Relaxed crystal structures

BaNbSbO6 (P312), relaxed in r2SCAN:
{"group": "P312", "cell": {"a": 5.368, "c": 5.701}, "sites": [["Ba", "1a", 0, 0, 0], ["Nb", "1d", "1/3", "2/3", 0.5], ["Sb", "1f", "2/3", "1/3", 0.5], ["O", "6l", 0.3929, 0.0011, 0.3045]]}

KSbO3 (Pm-3m), relaxed in r2SCAN:
{"group": "Pm-3m", "cell": {"a": 3.962}, "sites": [["K", "1a", 0, 0, 0], ["Sb", "1b", 0.5, 0.5, 0.5], ["O", "3c", 0, 0.5, 0.5]]}

KBaSnNbO6 (F-43m), relaxed in r2SCAN:
{"group": "F-43m", "cell": {"a": 8.132}, "sites": [["K", "4c", 0.25, 0.25, 0.25], ["Ba", "4d", 0.75, 0.75, 0.75], ["Nb", "4a", 0, 0, 0], ["Sn", "4b", 0.5, 0.5, 0.5], ["O", "24f", 0.2452, 0, 0]]}

TlBaSnNbO6 (F-43m), relaxed in r2SCAN:
{"group": "F-43m", "cell": {"a": 8.185}, "sites": [["Tl", "4c", 0.25, 0.25, 0.25], ["Ba", "4d", 0.75, 0.75, 0.75], ["Nb", "4a", 0, 0, 0], ["Sn", "4b", 0.5, 0.5, 0.5], ["O", "24f", 0.2448, 0, 0]]}

RbBaSnNbO6 (F-43m), relaxed in r2SCAN:
{"group": "F-43m", "cell": {"a": 8.175}, "sites": [["Rb", "4c", 0.25, 0.25, 0.25], ["Ba", "4d", 0.75, 0.75, 0.75], ["Nb", "4a", 0, 0, 0], ["Sn", "4b", 0.5, 0.5, 0.5], ["O", "24f", 0.2448, 0, 0]]}

KBaSnNbO6 (P4/nmm), relaxed in r2SCAN:
{"group": "P4/nmm", "origin": 2, "cell": {"a": 5.746, "c": 8.16}, "sites": [["K", "2a", 0.75, 0.25, 0], ["Ba", "2b", 0.75, 0.25, 0.5], ["Nb", "2c", 0.25, 0.25, 0.2401], ["Sn", "2c", 0.25, 0.25, 0.7533], ["O", "2c", 0.25, 0.25, 0.0051], ["O", "2c", 0.25, 0.25, 0.4971], ["O", "8j", 0.4949, 0.4949, 0.2542]]}

KNaNbSbO6 (R3), relaxed in r2SCAN:
{"group": "R3", "cell": {"a": 5.582, "c": 13.683}, "sites": [["Na", "3a", 0, 0, 0.26], ["K", "3a", 0, 0, 0.7597], ["Nb", "3a", 0, 0, 0.0097], ["Sb", "3a", 0, 0, 0.5098], ["O", "9b", 0.5232, -0.0003, 0.2595], ["O", "9b", 0.4869, 0.0004, 0.7596]]}

Na2NbSbO6 (R-3), relaxed in r2SCAN:
{"group": "R-3", "cell": {"a": 5.469, "c": 13.499}, "sites": [["Na", "6c", 0, 0, 0.2504], ["Nb", "3a", 0, 0, 0], ["Sb", "3b", 0, 0, 0.5], ["O", "18f", 0.0007, 0.4321, 0.25]]}
